Relaxed surfaces of Sc3SiSe2 (Immm)

Miller indices refer to the conventional cell with roughly a = 3.9 Å, b = 5.4 Å, c = 11.7 Å. A slab's termination, or an adsorbate's site, needn't be the most stable one. Unless it was free, the lattice is the bulk crystal's, which may come from another functional.

A (010) slab with H added as an adsorbate (1 H, 18 Sc, 12 Se and 6 Si atoms), relaxed in RPBE with the first 24 atoms held:
37
Lattice="7.82 0 0 0 11.8535 0 0 0 20.3969" pbc="T T F"
Se 1.955 1.973 6.029
Se 5.865 1.973 6.029
Se 1.955 9.88 6.029
Se 5.865 9.88 6.029
Si 1.955 5.927 6.131
Si 5.865 5.927 6.131
Sc 0 4.072 6.31
Sc 3.91 4.072 6.31
Sc 0 7.781 6.31
Sc 3.91 7.781 6.31
Sc 0 0 6.393
Sc 3.91 0 6.393
Si 0 0 8.948
Si 3.91 0 8.948
Sc 1.955 1.835 8.948
Sc 5.865 1.835 8.948
Se 0 3.899 8.948
Se 3.91 3.899 8.948
Sc 1.955 5.927 8.948
Sc 5.865 5.927 8.948
Se 0 7.955 8.948
Se 3.91 7.955 8.948
Sc 1.955 10.018 8.948
Sc 5.865 10.018 8.948
Sc 0.022 0 11.505
Sc 3.914 0 11.505
Sc 3.951 3.996 11.582
Sc 7.813 4.116 11.579
Sc 7.813 7.738 11.579
Sc 3.951 7.857 11.582
Si 2.076 5.927 11.767
Si 5.824 5.927 11.761
Se 1.96 1.969 11.876
Se 5.893 1.966 11.877
Se 1.96 9.884 11.876
Se 5.893 9.888 11.877
H 0.624 5.927 12.546

A (010) slab with H added as an adsorbate (1 H, 18 Sc, 12 Se and 6 Si atoms), relaxed in RPBE with the first 24 atoms held:
37
Lattice="7.82 0 0 0 11.8535 0 0 0 20.3969" pbc="T T F"
Se 1.955 1.973 6.029
Se 5.865 1.973 6.029
Se 1.955 9.88 6.029
Se 5.865 9.88 6.029
Si 1.955 5.927 6.131
Si 5.865 5.927 6.131
Sc 0 4.072 6.31
Sc 3.91 4.072 6.31
Sc 0 7.781 6.31
Sc 3.91 7.781 6.31
Sc 0 0 6.393
Sc 3.91 0 6.393
Si 0 0 8.948
Si 3.91 0 8.948
Sc 1.955 1.835 8.948
Sc 5.865 1.835 8.948
Se 0 3.899 8.948
Se 3.91 3.899 8.948
Sc 1.955 5.927 8.948
Sc 5.865 5.927 8.948
Se 0 7.955 8.948
Se 3.91 7.955 8.948
Sc 1.955 10.018 8.948
Sc 5.865 10.018 8.948
Sc 0 0 11.504
Sc 3.91 0 11.503
Sc 3.91 4.037 11.588
Sc 0 4.075 11.577
Sc 0 7.778 11.577
Sc 3.91 7.817 11.588
Si 1.99 5.927 11.775
Si 5.83 5.927 11.775
Se 1.95 1.966 11.873
Se 5.87 1.966 11.873
Se 1.95 9.888 11.873
Se 5.87 9.888 11.873
H 0 5.927 12.387

A (010) slab with H added as an adsorbate (1 H, 18 Sc, 12 Se and 6 Si atoms), relaxed in RPBE with the first 24 atoms held:
37
Lattice="7.82 0 0 0 11.8535 0 0 0 20.3969" pbc="T T F"
Se 1.955 1.973 6.029
Se 5.865 1.973 6.029
Se 1.955 9.88 6.029
Se 5.865 9.88 6.029
Si 1.955 5.927 6.131
Si 5.865 5.927 6.131
Sc 0 4.072 6.31
Sc 3.91 4.072 6.31
Sc 0 7.781 6.31
Sc 3.91 7.781 6.31
Sc 0 0 6.393
Sc 3.91 0 6.393
Si 0 0 8.948
Si 3.91 0 8.948
Sc 1.955 1.835 8.948
Sc 5.865 1.835 8.948
Se 0 3.899 8.948
Se 3.91 3.899 8.948
Sc 1.955 5.927 8.948
Sc 5.865 5.927 8.948
Se 0 7.955 8.948
Se 3.91 7.955 8.948
Sc 1.955 10.018 8.948
Sc 5.865 10.018 8.948
Sc 0.019 0 11.503
Sc 3.891 0 11.503
Sc 3.979 4.021 11.566
Sc 7.751 4.021 11.566
Sc 3.979 7.832 11.566
Sc 7.751 7.832 11.566
Si 1.955 5.927 11.762
Si 5.865 5.927 11.791
Se 1.955 1.98 11.886
Se 5.865 1.955 11.891
Se 1.955 9.874 11.886
Se 5.865 9.899 11.891
H 1.955 5.927 13.297

A (010) slab with NH2 added as an adsorbate (2 H, 1 N, 18 Sc, 12 Se and 6 Si atoms), relaxed in RPBE with the first 24 atoms held:
39
Lattice="7.82 0 0 0 11.8535 0 0 0 20.3969" pbc="T T F"
Se 1.955 1.973 6.029
Se 5.865 1.973 6.029
Se 1.955 9.88 6.029
Se 5.865 9.88 6.029
Si 1.955 5.927 6.131
Si 5.865 5.927 6.131
Sc 0 4.072 6.31
Sc 3.91 4.072 6.31
Sc 0 7.781 6.31
Sc 3.91 7.781 6.31
Sc 0 0 6.393
Sc 3.91 0 6.393
Si 0 0 8.948
Si 3.91 0 8.948
Sc 1.955 1.835 8.948
Sc 5.865 1.835 8.948
Se 0 3.899 8.948
Se 3.91 3.899 8.948
Sc 1.955 5.927 8.948
Sc 5.865 5.927 8.948
Se 0 7.955 8.948
Se 3.91 7.955 8.948
Sc 1.955 10.018 8.948
Sc 5.865 10.018 8.948
Sc 3.911 0 11.501
Sc 3.912 4.086 11.587
Sc 7.816 4.066 11.583
Sc 0.005 7.789 11.583
Sc 3.91 7.768 11.587
Se 1.987 2.009 11.829
Se 5.821 2.022 11.785
Si 1.947 5.925 11.764
Si 5.875 5.929 11.764
Se 2.001 9.832 11.786
Se 5.835 9.845 11.828
Sc 0.002 0 11.915
N 0.002 0.002 13.928
H 0.489 0.657 14.541
H 7.324 11.199 14.531

A (010) slab with NH2 added as an adsorbate (2 H, 1 N, 18 Sc, 12 Se and 6 Si atoms), relaxed in RPBE with the first 24 atoms held:
39
Lattice="7.82 0 0 0 11.8535 0 0 0 20.3969" pbc="T T F"
Se 1.955 1.973 6.029
Se 5.865 1.973 6.029
Se 1.955 9.88 6.029
Se 5.865 9.88 6.029
Si 1.955 5.927 6.131
Si 5.865 5.927 6.131
Sc 0 4.072 6.31
Sc 3.91 4.072 6.31
Sc 0 7.781 6.31
Sc 3.91 7.781 6.31
Sc 0 0 6.393
Sc 3.91 0 6.393
Si 0 0 8.948
Si 3.91 0 8.948
Sc 1.955 1.835 8.948
Sc 5.865 1.835 8.948
Se 0 3.899 8.948
Se 3.91 3.899 8.948
Sc 1.955 5.927 8.948
Sc 5.865 5.927 8.948
Se 0 7.955 8.948
Se 3.91 7.955 8.948
Sc 1.955 10.018 8.948
Sc 5.865 10.018 8.948
Sc 7.804 3.932 11.54
Sc 4.046 7.769 11.542
Sc 0.034 11.837 11.502
Sc 3.911 11.84 11.498
Sc 3.942 4.025 11.607
Sc 7.788 7.795 11.635
Si 5.907 5.86 11.768
Se 1.97 1.947 11.888
Se 5.864 1.939 11.89
Si 1.985 5.9 11.912
Se 2.006 9.864 11.865
Se 5.891 9.875 11.884
N 1.089 6.882 13.333
H 1.713 7.458 13.903
H 0.558 6.274 13.957

A (010) slab (18 Sc, 12 Se and 6 Si atoms), relaxed in RPBE with the first 24 atoms held:
36
Lattice="7.82 0 0 0 11.8535 0 0 0 20.3969" pbc="T T F"
Se 1.955 1.973 6.029
Se 5.865 1.973 6.029
Se 1.955 9.88 6.029
Se 5.865 9.88 6.029
Si 1.955 5.927 6.131
Si 5.865 5.927 6.131
Sc 0 4.072 6.31
Sc 3.91 4.072 6.31
Sc 0 7.781 6.31
Sc 3.91 7.781 6.31
Sc 0 0 6.393
Sc 3.91 0 6.393
Si 0 0 8.948
Si 3.91 0 8.948
Sc 1.955 1.835 8.948
Sc 5.865 1.835 8.948
Se 0 3.899 8.948
Se 3.91 3.899 8.948
Sc 1.955 5.927 8.948
Sc 5.865 5.927 8.948
Se 0 7.955 8.948
Se 3.91 7.955 8.948
Sc 1.955 10.018 8.948
Sc 5.865 10.018 8.948
Sc 0.002 0 11.505
Sc 3.911 0 11.505
Sc 0.001 4.073 11.588
Sc 3.911 4.073 11.587
Sc 0.001 7.781 11.587
Sc 3.911 7.781 11.588
Si 1.956 5.927 11.768
Si 5.866 5.927 11.768
Se 1.956 1.972 11.871
Se 5.866 1.972 11.87
Se 1.956 9.881 11.871
Se 5.866 9.882 11.869

A (103) slab with H added as an adsorbate (1 H, 9 Sc, 6 Se and 3 Si atoms), relaxed in RPBE with the first 12 atoms held:
19
Lattice="5.4969 0 0 -2.7485 8.3381 0 0 0 20.6542" pbc="T T F"
Se 2.748 0.03 6.154
Si 0 2.861 6.173
Se 2.748 5.642 6.222
Sc 2.748 2.842 6.424
Sc 0 0.169 6.484
Sc 0 5.498 6.453
Sc 0 2.756 9.002
Si 0 0.087 9.077
Sc 2.748 0.087 9.077
Se 2.748 2.902 9.075
Se 0 5.611 9.079
Sc 2.748 5.756 9.152
Sc 0 0.13 11.679
Sc 2.748 3.065 11.697
Sc 0 5.822 11.666
Se 0 2.968 11.936
Se 2.748 0.254 12.005
Si 2.748 5.77 11.987
H 2.748 4.593 13.077

A (103) slab with H added as an adsorbate (1 H, 9 Sc, 6 Se and 3 Si atoms), relaxed in RPBE with the first 12 atoms held:
19
Lattice="5.4969 0 0 -2.7485 8.3381 0 0 0 20.6542" pbc="T T F"
Se 2.748 0.03 6.154
Si 0 2.861 6.173
Se 2.748 5.642 6.222
Sc 2.748 2.842 6.424
Sc 0 0.169 6.484
Sc 0 5.498 6.453
Sc 0 2.756 9.002
Si 0 0.087 9.077
Sc 2.748 0.087 9.077
Se 2.748 2.902 9.075
Se 0 5.611 9.079
Sc 2.748 5.756 9.152
Sc 2.745 2.921 11.686
Sc 0.131 5.683 11.715
Sc 2.736 8.32 11.654
Se 0.016 2.838 11.92
Se 2.735 0.14 11.993
Si 2.896 5.566 11.957
H 1.936 6.497 12.84

A (103) slab with H added as an adsorbate (1 H, 9 Sc, 6 Se and 3 Si atoms), relaxed in RPBE with the first 12 atoms held:
19
Lattice="5.4969 0 0 -2.7485 8.3381 0 0 0 20.6542" pbc="T T F"
Se 2.748 0.03 6.154
Si 0 2.861 6.173
Se 2.748 5.642 6.222
Sc 2.748 2.842 6.424
Sc 0 0.169 6.484
Sc 0 5.498 6.453
Sc 0 2.756 9.002
Si 0 0.087 9.077
Sc 2.748 0.087 9.077
Se 2.748 2.902 9.075
Se 0 5.611 9.079
Sc 2.748 5.756 9.152
Sc 0 0.034 11.692
Sc 0 5.676 11.752
Se 2.748 0.098 11.919
Se 0 2.885 11.861
Si 2.748 5.705 11.928
Sc 2.748 2.982 12.025
H 2.748 2.775 13.835

A (103) slab with NH2 added as an adsorbate (2 H, 1 N, 9 Sc, 6 Se and 3 Si atoms), relaxed in RPBE with the first 12 atoms held:
21
Lattice="5.4969 0 0 -2.7485 8.3381 0 0 0 20.6542" pbc="T T F"
Se 2.748 0.03 6.154
Si 0 2.861 6.173
Se 2.748 5.642 6.222
Sc 2.748 2.842 6.424
Sc 0 0.169 6.484
Sc 0 5.498 6.453
Sc 0 2.756 9.002
Si 0 0.087 9.077
Sc 2.748 0.087 9.077
Se 2.748 2.902 9.075
Se 0 5.611 9.079
Sc 2.748 5.756 9.152
Sc -0.001 0.019 11.678
Sc 0 5.659 11.742
Se 0 2.871 11.819
Se 2.748 0.099 11.937
Si 2.748 5.695 11.95
Sc 2.749 2.984 12.351
N 2.75 2.819 14.332
H 2.744 1.954 14.874
H 2.759 3.599 14.99

A (103) slab with NH2 added as an adsorbate (2 H, 1 N, 9 Sc, 6 Se and 3 Si atoms), relaxed in RPBE with the first 12 atoms held:
21
Lattice="5.4969 0 0 -2.7485 8.3381 0 0 0 20.6542" pbc="T T F"
Se 2.748 0.03 6.154
Si 0 2.861 6.173
Se 2.748 5.642 6.222
Sc 2.748 2.842 6.424
Sc 0 0.169 6.484
Sc 0 5.498 6.453
Sc 0 2.756 9.002
Si 0 0.087 9.077
Sc 2.748 0.087 9.077
Se 2.748 2.902 9.075
Se 0 5.611 9.079
Sc 2.748 5.756 9.152
Sc 5.389 0.075 11.621
Sc 2.612 2.885 11.646
Sc -0.008 5.663 11.777
Se 2.653 0.131 12.027
Se -0.114 2.851 11.95
Si 2.713 5.622 12.103
N -1.435 5.663 13.51
H -1.466 4.846 14.122
H -1.47 6.494 14.103
